Relaxed structures: amorphous Fe66Hf20Ni14

A learned potential made each cell by melting and quenching, and DFT then relaxed it at 0 K.

A cell of the glass, with its volume free (Fe66Hf20Ni14), relaxed in r2SCAN:
100
Lattice="11.0666 0 0 0 11.0666 0 0 0 11.0666" pbc="T T T"
Fe 8.814 4.271 0.037
Fe 2.441 4.695 0.003
Fe 3.21 7.356 0.01
Fe 8.497 8.155 0.217
Fe 0.598 0.29 0.265
Hf 7.032 10.419 0.283
Hf 0.243 8.741 0.407
Fe 4.814 1.022 0.524
Fe 4.619 9.632 0.775
Ni 7.111 6.098 0.917
Fe 9.536 0.402 1.192
Hf 6.404 3.403 1.238
Fe 11.006 4.335 1.198
Fe 4.269 5.312 1.44
Fe 9.984 6.688 1.51
Fe 3.64 2.878 1.616
Fe 1.613 6.399 1.555
Ni 8.909 2.662 1.758
Ni 5.2 7.549 1.753
Fe 2.762 8.753 1.944
Fe 0.576 2.007 2.223
Hf 2.886 0.354 2.251
Ni 7.242 0.992 2.374
Fe 9.315 9.31 2.357
Fe 0.44 10.448 2.589
Fe 2.007 4.204 2.661
Fe 8.586 5.173 2.71
Fe 7.445 7.732 2.665
Fe 0.672 8.038 3.006
Fe 5.148 1.708 3.145
Fe 6.144 5.733 3.156
Hf 5.517 9.89 3.204
Fe 10.122 3.503 3.481
Fe 4.517 4.087 3.546
Fe 0.306 5.599 3.463
Hf 3.386 6.66 3.612
Hf 9.428 0.857 3.857
Fe 9.585 7.259 3.851
Fe 2.879 2.412 3.999
Hf 7.283 3.402 4.34
Fe 1.381 0.621 4.43
Fe 8.017 9.337 4.476
Hf 2.439 9.395 4.605
Fe 10.587 9.499 4.697
Ni 6.541 0.795 4.87
Fe 0.647 2.746 4.929
Ni 5.497 7.735 4.914
Fe 3.953 0.511 4.978
Fe 7.565 6.487 5.109
Fe 0.902 7.048 5.246
Fe 4.86 2.74 5.543
Fe 5.237 5.277 5.517
Hf 9.84 5.012 5.614
Hf 2.416 4.556 5.715
Ni 9.42 2.517 6.031
Fe 8.319 0.082 6.171
Fe 9.83 7.773 6.16
Hf 5.526 9.816 6.403
Hf 0.05 0.499 6.524
Fe 2.558 2.035 6.573
Ni 7.631 8.554 6.641
Hf 3.204 7.42 6.687
Fe 7.313 4.715 6.887
Ni 0.774 8.863 6.929
Ni 4.986 1.07 7.272
Hf 7.3 2.216 7.411
Fe 0.303 3.205 7.394
Hf 2.788 10.491 7.467
Fe 9.456 9.749 7.617
Fe 8.745 6.466 7.733
Hf 5.98 6.908 7.684
Hf 0.52 6.055 7.837
Hf 4.741 3.967 7.915
Fe 9.641 1.299 8.533
Fe 9.231 4.036 8.484
Fe 7.395 10.916 8.517
Ni 2.294 3.641 8.621
Ni 1.126 1.451 8.888
Fe 3.097 5.9 8.933
Fe 10.345 8.147 8.987
Ni 1.798 8.23 9.036
Fe 4.143 8.272 9.047
Fe 0.42 10.285 9.005
Fe 3.522 1.555 9.095
Fe 7.768 8.57 9.076
Fe 5.132 10.401 9.272
Fe 5.867 1.618 9.581
Ni 6.84 3.814 9.578
Fe 7.468 6.015 9.643
Fe 0.247 4.119 9.799
Fe 9.716 6.207 10.146
Fe 9.389 10.402 10.096
Fe 5.078 5.708 10.293
Fe 8.102 1.799 10.354
Fe 4.346 3.371 10.449
Fe 0.951 6.424 10.384
Hf 2.758 10.347 10.433
Fe 5.983 7.926 10.587
Fe 10.403 2.221 10.818
Fe 1.981 2.262 11.03

A cell of the glass, with its volume free (Fe66Hf20Ni14), relaxed in r2SCAN:
100
Lattice="11.0823 0 0 0 11.0823 0 0 0 11.0823" pbc="T T T"
Fe 5.659 1.765 0.22
Hf 10.788 5.24 0.36
Ni 4.804 8.496 0.354
Fe 3.619 6.364 0.492
Ni 7.902 5.108 0.577
Hf 3.766 10.974 0.558
Fe 6.504 10.141 0.668
Fe 2.515 4.225 0.76
Fe 2.481 8.69 0.89
Hf 1.046 1.946 0.976
Fe 7.997 0.994 1.062
Ni 9.543 2.918 1.115
Fe 11.043 8.385 1.216
Ni 5.856 6.599 1.484
Ni 10.197 0.205 1.616
Hf 8.391 7.445 1.747
Fe 3.84 2.326 1.769
Fe 1.782 6.511 1.756
Fe 1.442 10.539 2.024
Fe 6.794 3.05 2.177
Fe 5.72 0.726 2.466
Fe 0.905 4.454 2.575
Fe 9.498 4.843 2.594
Fe 3.817 7.592 2.598
Fe 5.507 9.267 2.706
Hf 4.32 4.807 2.772
Fe 7.734 10.489 2.801
Fe 7.2 5.287 3.032
Fe 10.983 6.732 3.085
Fe 10.613 2.594 3.176
Fe 1.688 8.576 3.315
Hf 10.116 9.33 3.515
Hf 3.321 11.011 3.826
Fe 0.64 0.519 3.912
Ni 4.762 2.4 3.923
Fe 5.766 6.893 3.928
Ni 9.311 0.876 4.027
Hf 2.111 2.829 4.142
Fe 7.446 8.494 4.08
Fe 8.997 6.56 4.386
Fe 6.983 1.59 4.608
Hf 8.687 3.681 4.716
Fe 11.041 4.878 4.84
Hf 2.302 6.326 4.75
Fe 4.087 8.586 4.788
Fe 5.709 10.732 4.808
Fe 6.019 4.161 4.9
Fe 8.063 10.438 5.347
Fe 0.1 7.661 5.494
Fe 10.939 2.226 5.571
Ni 3.682 4.225 5.611
Fe 1.933 9.314 5.555
Fe 4.82 6.299 5.899
Ni 1.927 0.856 6.086
Fe 8.943 8.324 6.103
Fe 7.299 5.962 6.156
Hf 10.726 10.51 6.273
Fe 8.805 1.363 6.375
Hf 4.477 1.927 6.405
Hf 6.275 8.643 6.382
Fe 9.795 6.037 6.727
Fe 7.179 3.061 6.766
Fe 4.012 10.387 6.866
Hf 1.37 3.867 7.083
Fe 6.512 0.408 7.221
Fe 3.647 8.032 7.193
Fe 9.742 3.667 7.277
Fe 5.493 4.478 7.424
Fe 1.32 6.793 7.409
Fe 3.436 5.636 7.668
Fe 1.595 9.233 7.861
Fe 10.682 1.575 8.033
Fe 8.46 10.243 7.953
Fe 10.298 8.136 8.082
Fe 5.749 6.69 8.259
Fe 7.973 7.694 8.293
Fe 3.563 3.342 8.466
Fe 8.319 2.011 8.565
Hf 2.067 0.807 8.679
Ni 10.861 5.496 8.828
Fe 5.938 2.609 8.877
Hf 7.951 5.016 8.857
Ni 10.801 10.326 8.861
Fe 4.674 0.639 9.079
Hf 5.825 9.314 9.197
Fe 3.756 7.264 9.468
Ni 3.184 9.593 9.545
Fe 1.051 3.142 9.623
Fe 2.24 5.201 9.661
Fe 7.154 0.469 9.835
Ni 9.842 3.43 9.801
Hf 0.997 7.692 10.036
Fe 9.842 1.093 10.306
Ni 9.332 7.01 10.303
Fe 3.385 2.397 10.498
Hf 5.217 4.648 10.534
Fe 6.825 7.14 10.476
Fe 7.634 2.936 10.727
Hf 9.005 9.572 10.682
Fe 0.812 10.393 10.872

A cell of the glass, with its volume free (Fe66Hf20Ni14), relaxed in r2SCAN:
100
Lattice="11.0804 0 0 0 11.0804 0 0 0 11.0804" pbc="T T T"
Fe 9.392 1.724 0.072
Fe 4.382 9.782 0.191
Ni 5.522 4.155 0.445
Fe 2.878 7.872 0.538
Hf 5.657 6.904 0.631
Fe 1.74 10.039 0.554
Hf 10.047 5.816 0.809
Hf 0.923 1.489 0.921
Fe 5.32 1.666 0.874
Ni 10.199 10.397 0.854
Fe 8.484 8.301 0.998
Fe 3.441 5.356 1.121
Ni 7.566 5.588 1.43
Hf 7.059 10.908 1.512
Fe 3.408 2.872 1.581
Fe 1.239 4.152 1.599
Fe 11.074 8.341 1.661
Hf 7.586 2.872 1.828
Ni 10.092 3.392 1.779
Fe 5.175 9.014 2.229
Fe 1.416 6.552 2.288
Fe 9.742 1.008 2.401
Hf 3.553 0.14 2.452
Ni 3.923 7.002 2.811
Fe 2.232 8.798 2.787
Ni 9.284 6.963 2.946
Ni 0.644 10.55 2.865
Hf 5.368 4.577 3.1
Fe 5.607 1.716 3.423
Fe 0.86 2.342 3.421
Fe 2.712 4.755 3.359
Hf 9.141 9.548 3.418
Hf 6.699 7.41 3.589
Fe 8.213 4.992 3.672
Hf 10.98 4.947 3.926
Fe 7.917 0.858 3.957
Fe 3.24 2.523 3.953
Fe 9.477 2.724 4.028
Fe 0.038 7.995 4.055
Fe 6.21 10.273 4.139
Fe 1.822 0.49 4.663
Fe 7.167 3.128 4.718
Fe 10.388 0.407 4.822
Hf 4.072 9.018 4.758
Ni 4.547 6.164 5.05
Hf 2.095 6.804 4.968
Fe 4.235 0.647 5.155
Fe 1.436 9.392 5.42
Fe 4.83 3.34 5.623
Fe 6.772 5.395 5.638
Fe 2.456 4.291 5.729
Fe 6.389 1.193 5.824
Fe 0.167 2.761 5.763
Hf 9.079 6.966 5.773
Fe 7.867 10.139 5.944
Fe 9.072 4.118 5.985
Ni 10.229 9.257 5.988
Fe 8.79 1.614 6.2
Fe 5.989 7.901 6.176
Fe 2.618 2.019 6.359
Fe 0.143 5.133 6.501
Fe 5.428 10.207 6.858
Fe 0.528 0.74 6.962
Fe 0.537 7.507 7.045
Fe 2.953 10.659 6.951
Fe 3.093 8.208 7.094
Fe 4.903 5.735 7.326
Fe 4.705 1.375 7.617
Hf 6.771 3.424 7.605
Fe 2.388 5.804 7.635
Fe 9.567 10.709 7.63
Fe 7.134 6.738 7.809
Fe 1.226 3.402 7.868
Fe 3.776 3.661 7.877
Fe 7.286 0.703 7.993
Fe 0.847 9.685 7.984
Ni 7.243 9.196 8.145
Fe 8.68 5.093 8.171
Ni 9.469 8.172 8.153
Hf 9.756 2.47 8.504
Fe 2.355 1.349 8.712
Hf 10.987 5.691 8.933
Hf 4.972 8.154 8.906
Fe 2.257 7.589 9.198
Fe 2.783 9.981 9.379
Fe 6.215 5.254 9.541
Fe 5.608 11.041 9.591
Fe 0.285 0.303 9.659
Fe 4.908 2.59 9.784
Ni 3.861 5.834 9.861
Fe 8.13 7.154 9.96
Hf 8.612 10.479 9.969
Fe 7.214 1.977 10.173
Hf 2.44 3.688 10.235
Hf 11.027 8.518 10.168
Fe 8.304 4.165 10.408
Ni 10.953 3.638 10.559
Fe 6.596 9.082 10.744
Fe 3.291 0.895 10.878
Ni 1.384 6.067 10.962

A cell of the glass, with its volume free (Fe66Hf20Ni14), relaxed in r2SCAN:
100
Lattice="11.0658 0 0 0 11.0658 0 0 0 11.0658" pbc="T T T"
Ni 5.757 1.004 0.257
Fe 10.205 6.917 0.428
Fe 8.144 2.108 0.506
Fe 4.325 3.038 0.522
Ni 4.243 7.333 0.498
Hf 3.957 9.842 0.722
Hf 10.43 3.398 0.82
Hf 10.212 0.285 0.905
Fe 6.501 8.941 0.924
Fe 1.578 1.506 1.002
Fe 8.893 9.06 1.306
Fe 5.279 5.03 1.537
Hf 2.177 3.904 1.644
Ni 7.707 0.069 1.738
Fe 0.093 8.816 1.69
Fe 3.917 1.224 2.04
Hf 7.987 6.717 2.095
Fe 2.419 8.331 2.235
Hf 6.453 2.497 2.431
Ni 8.559 4.198 2.363
Ni 3.17 6.033 2.352
Fe 1.439 10.675 2.395
Hf 0.343 6.291 2.64
Fe 5.624 10.638 2.643
Ni 9.071 1.762 2.767
Hf 5.145 7.663 2.93
Fe 0.265 1.754 3.049
Fe 4.292 3.595 3.32
Fe 7.483 9.216 3.282
Fe 9.866 10.369 3.481
Ni 10.876 4.048 3.599
Fe 6.655 4.967 3.71
Fe 2.49 1.786 3.781
Fe 9.587 8.002 4.053
Fe 0.849 8.721 4.06
Hf 3.38 9.975 4.091
Fe 7.49 0.535 4.15
Fe 2.256 4.752 4.272
Fe 9.108 5.676 4.436
Ni 2.66 7.132 4.414
Fe 4.937 1.118 4.464
Fe 7.116 7.303 4.695
Fe 0.89 11.065 4.737
Hf 8.668 3.109 4.889
Fe 4.72 5.393 4.993
Fe 5.94 9.811 5.111
Fe 6.059 3.084 5.245
Ni 9.736 0.726 5.401
Fe 3.617 3.002 5.609
Fe 4.554 7.771 5.601
Hf 0.821 2.85 5.742
Fe 8.259 9.621 5.7
Hf 0.418 6.488 5.774
Fe 2.813 0.688 5.981
Fe 7.142 5.306 6.133
Fe 10.569 9.249 6.13
Fe 7.369 1.198 6.419
Fe 8.945 7.184 6.391
Fe 2.036 9.092 6.444
Fe 9.578 4.805 6.867
Fe 6.59 7.892 6.922
Fe 0.578 0.355 7.037
Hf 2.913 5.147 6.967
Fe 4.91 1.181 7.069
Fe 4.392 9.765 7.07
Fe 9.768 2.315 7.319
Fe 5.2 3.594 7.426
Fe 7.657 3.426 7.646
Fe 6.729 10.279 7.637
Ni 3.933 7.439 7.746
Fe 2.574 2.505 7.814
Fe 9.276 11.061 7.808
Fe 5.596 5.808 8.016
Ni 0.711 4.345 8.124
Fe 8.608 8.765 8.194
Fe 2.672 0.086 8.301
Ni 1.735 6.95 8.363
Fe 0.652 9.363 8.437
Fe 7.829 6.087 8.561
Ni 6.704 1.488 8.792
Hf 10.353 6.793 8.767
Fe 9.545 4.113 9.213
Fe 2.997 9.057 9.219
Fe 4.474 2.34 9.313
Fe 4.981 10.88 9.323
Hf 0.442 1.421 9.379
Hf 5.705 8.301 9.38
Ni 9.031 1.839 9.564
Hf 3.783 5.287 10.018
Fe 2.157 3.256 10.124
Hf 6.604 3.763 10.219
Hf 7.75 10.597 10.192
Fe 10.252 9.193 10.312
Fe 0.625 5.126 10.436
Fe 8.207 7.763 10.438
Fe 3.146 0.905 10.496
Fe 6.371 6.343 10.938
Hf 1.66 7.482 10.924
Fe 1.411 10.225 10.897
Fe 8.608 5.256 11.022
